Relaxed structures: P-31m CaSb2O6(10-12) on P42/nmc ZrO2(100)

1 cell of CaSb2O6(10-12) on 3 of ZrO2(100), with [1-210] along [001]; the film is strained by +4.0% and −1.0% in the plane and −1.1% along its normal. The learned potential PET-MAD placed the film on the substrate, for up to three pairs of terminations. DFT then relaxed up to 6 Å on each side of the interface, with the rest of the substrate held and the rest of the film rigid, and the same atoms of each slab alone.

The interface (9 Ca, 120 O, 18 Sb and 33 Zr atoms), relaxed in r2SCAN+rVV10:
180
Lattice="0 5.2012 0 -10.7875 0 0 0 0 51.84" pbc="T T F"
O -8.991 0.977 6.621
O -5.395 0.977 6.621
O -1.799 0.977 6.621
O -8.99 3.428 6.676
O -5.395 3.428 6.676
O -1.799 3.428 6.676
Zr -7.192 2.107 6.96
Zr -3.596 2.107 6.96
Zr 0 2.107 6.96
Zr -8.989 4.759 8.226
Zr -5.393 4.759 8.226
Zr -1.797 4.759 8.226
O -10.786 0.749 8.48
O -7.19 0.749 8.48
O -3.594 0.749 8.48
O -7.193 3.389 8.513
O -3.597 3.389 8.513
O -0.001 3.389 8.513
O -8.992 4.185 10.29
O -5.396 4.185 10.29
O -1.8 4.185 10.29
O -8.989 1.598 10.444
O -5.393 1.598 10.444
O -1.797 1.598 10.444
Zr -10.785 2.546 10.447
Zr -7.189 2.546 10.447
Zr -3.593 2.546 10.447
Zr -8.99 0 12.132
Zr -5.394 0 12.132
Zr -1.798 0 12.132
O -7.192 1.041 12.132
O -3.596 1.041 12.132
O 0 1.041 12.132
O -7.192 3.642 12.132
O -3.596 3.642 12.132
O 0 3.642 12.132
O -8.99 1.559 13.93
O -5.394 1.559 13.93
O -1.798 1.559 13.93
Zr -7.192 2.601 13.93
Zr -3.596 2.601 13.93
Zr 0 2.601 13.93
O -8.99 4.16 13.93
O -5.394 4.16 13.93
O -1.798 4.16 13.93
Zr -8.99 0 15.728
Zr -5.394 0 15.728
Zr -1.798 0 15.728
O -7.192 1.041 15.728
O -3.596 1.041 15.728
O 0 1.041 15.728
O -7.192 3.642 15.728
O -3.596 3.642 15.728
O 0 3.642 15.728
O -8.99 1.559 17.526
O -5.394 1.559 17.526
O -1.798 1.559 17.526
Zr -7.192 2.601 17.526
Zr -3.596 2.601 17.526
Zr 0 2.601 17.526
O -8.99 4.16 17.526
O -5.394 4.16 17.526
O -1.798 4.16 17.526
Zr -8.99 0 19.324
Zr -5.394 0 19.324
Zr -1.798 0 19.324
O -7.192 1.041 19.324
O -3.596 1.041 19.324
O 0 1.041 19.324
O -7.192 3.642 19.324
O -3.596 3.642 19.324
O 0 3.642 19.324
O -5.348 1.746 20.8
Zr -3.553 2.543 21.025
O -8.926 4.131 21.121
O -9.046 1.545 21.184
O -1.721 1.557 21.21
Zr -7.117 2.639 21.152
Zr -10.763 2.72 21.181
O -1.805 4.167 21.166
O -5.642 4.301 21.181
O -7.019 1.01 22.544
Zr -8.884 0.149 22.816
O -3.933 3.528 22.76
O -3.711 0.954 22.863
Zr -1.668 0.106 22.988
O -10.692 3.903 22.959
O -10.697 1.305 23.139
Zr -5.47 5.015 23.162
O -7.292 3.681 23.281
Zr -3.685 2.446 24.388
O -2.005 3.887 24.406
O -8.358 1.069 24.631
O -1.957 1.405 24.647
Zr -0.334 2.732 24.746
O -5.432 1.359 24.948
O -5.129 3.889 24.959
Zr -7.08 2.748 25.189
O -9.312 3.759 25.259
O -10.584 0.993 26.119
Sb -8.729 0.154 26.33
O -7.105 4.314 26.529
O -1.184 3.586 26.797
Ca -5 5.194 26.89
O -7.853 1.758 27.004
O -2.46 1.03 27.352
Sb -0.696 0.126 27.674
O -3.933 3.349 28.019
O -9.62 4.691 27.978
Sb -2.061 2.684 28.379
O -0.366 1.737 28.781
O -5.475 1.094 28.888
Ca -8.737 2.709 28.974
O -1.45 4.353 29.233
O -6.502 3.698 29.414
Sb -4.782 2.737 29.754
O -2.94 2.052 30.042
O -8.022 0.817 30.249
Sb -6.161 0.134 30.498
O -4.412 4.397 30.776
O -9.553 3.672 31.044
Ca -2.12 0.139 31.229
O -5.489 1.789 31.362
O -10.628 1.056 31.617
Sb -8.868 0.123 31.919
O -6.997 4.635 32.163
O -1.364 3.41 32.41
Sb -10.28 2.718 32.653
O -8.521 1.784 32.957
O -2.918 1.074 33.209
Ca -6.256 2.72 33.368
O -9.588 4.367 33.527
O -3.987 3.656 33.779
Sb -2.227 2.724 34.081
O -0.356 2.034 34.325
O -5.511 0.81 34.572
Sb -3.639 0.117 34.815
O -1.88 4.385 35.119
O -7.065 3.675 35.371
Ca -10.403 0.119 35.53
O -2.947 1.766 35.689
O -8.134 1.056 35.941
Sb -6.374 0.123 36.244
O -4.503 4.635 36.488
O -9.658 3.41 36.735
Sb -7.786 2.718 36.977
O -6.027 1.784 37.282
O -0.424 1.074 37.533
Ca -3.762 2.72 37.693
O -7.094 4.367 37.851
O -1.493 3.656 38.104
Sb -10.521 2.724 38.406
O -8.649 2.034 38.65
O -3.017 0.81 38.897
Sb -1.145 0.117 39.14
O -10.173 4.385 39.444
O -4.571 3.675 39.696
Ca -7.927 0.128 39.925
O -0.426 1.752 40.002
O -5.634 1.06 40.304
Sb -3.865 0.125 40.56
O -2.003 4.626 40.801
O -7.11 3.435 41.174
Sb -5.255 2.721 41.33
O -3.514 1.757 41.637
O -8.609 1.115 41.975
Ca -1.103 2.735 41.978
O -4.535 4.372 42.186
O -9.672 3.725 42.572
Sb -7.944 2.766 42.892
O -0.471 0.775 43.038
O -6.013 2.111 43.092
Sb -9.361 0.19 43.63
O -1.899 3.336 43.928
O -7.56 4.434 43.918
Ca -5.215 0.205 44.059
Sb -1.495 5.06 44.449
O -8.598 1.786 44.47
O -3.131 0.591 44.96
O -10.489 4.927 45.238

The strained slab of P-31m CaSb2O6(10-12) alone (9 Ca, 54 O and 18 Sb atoms), relaxed in r2SCAN+rVV10:
81
Lattice="0 5.2012 0 -10.7875 0 0 0 0 33.6" pbc="T T F"
O -10.322 0.549 7.1
O -6.913 4.88 7.352
Sb -8.534 0.414 7.887
O -1.422 3.692 7.869
Ca -4.821 0.069 8.249
O -2.445 1.046 8.408
O -8.124 2.125 8.425
Sb -0.659 0.082 8.71
O -3.997 3.368 9.229
O -9.553 4.7 9.299
Sb -2.068 2.709 9.441
O -0.349 1.749 9.764
O -5.477 1.104 10.133
Ca -8.915 2.739 10.367
O -1.401 4.357 10.359
O -6.494 3.728 10.678
Sb -4.761 2.759 10.983
O -2.908 2.05 11.154
O -8.006 0.845 11.529
Sb -6.144 0.15 11.763
O -4.38 4.415 12.016
O -9.578 3.731 12.338
Ca -2.084 0.152 12.403
O -5.451 1.809 12.604
O -10.615 1.095 12.891
Sb -8.855 0.163 13.193
O -6.984 4.675 13.437
O -1.351 3.45 13.684
Sb -10.267 2.758 13.927
O -8.508 1.824 14.231
O -2.905 1.114 14.483
Ca -6.243 2.76 14.642
O -9.575 4.407 14.8
O -3.974 3.696 15.053
Sb -2.214 2.764 15.355
O -0.343 2.074 15.599
O -5.498 0.849 15.846
Sb -3.626 0.157 16.089
O -1.867 4.425 16.393
O -7.052 3.715 16.645
Ca -10.389 0.159 16.804
O -2.934 1.806 16.963
O -8.121 1.095 17.215
Sb -6.361 0.163 17.517
O -4.49 4.675 17.761
O -9.645 3.45 18.009
Sb -7.773 2.758 18.251
O -6.014 1.824 18.555
O -0.411 1.114 18.807
Ca -3.749 2.76 18.966
O -7.081 4.407 19.125
O -1.48 3.696 19.378
Sb -10.508 2.764 19.68
O -8.636 2.074 19.924
O -3.004 0.849 20.171
Sb -1.132 0.157 20.413
O -10.16 4.425 20.718
O -4.558 3.715 20.969
Ca -7.914 0.167 21.199
O -0.413 1.792 21.276
O -5.621 1.099 21.578
Sb -3.852 0.165 21.834
O -1.99 4.666 22.075
O -7.097 3.475 22.448
Sb -5.242 2.76 22.604
O -3.501 1.797 22.91
O -8.596 1.155 23.249
Ca -1.09 2.775 23.252
O -4.522 4.412 23.46
O -9.659 3.765 23.846
Sb -7.931 2.806 24.166
O -0.458 0.815 24.312
O -6 2.151 24.366
Sb -9.348 0.23 24.904
O -1.886 3.376 25.201
O -7.547 4.474 25.192
Ca -5.202 0.245 25.333
O -8.585 1.826 25.744
Sb -1.482 5.1 25.722
O -3.118 0.631 26.234
O -10.476 4.967 26.512
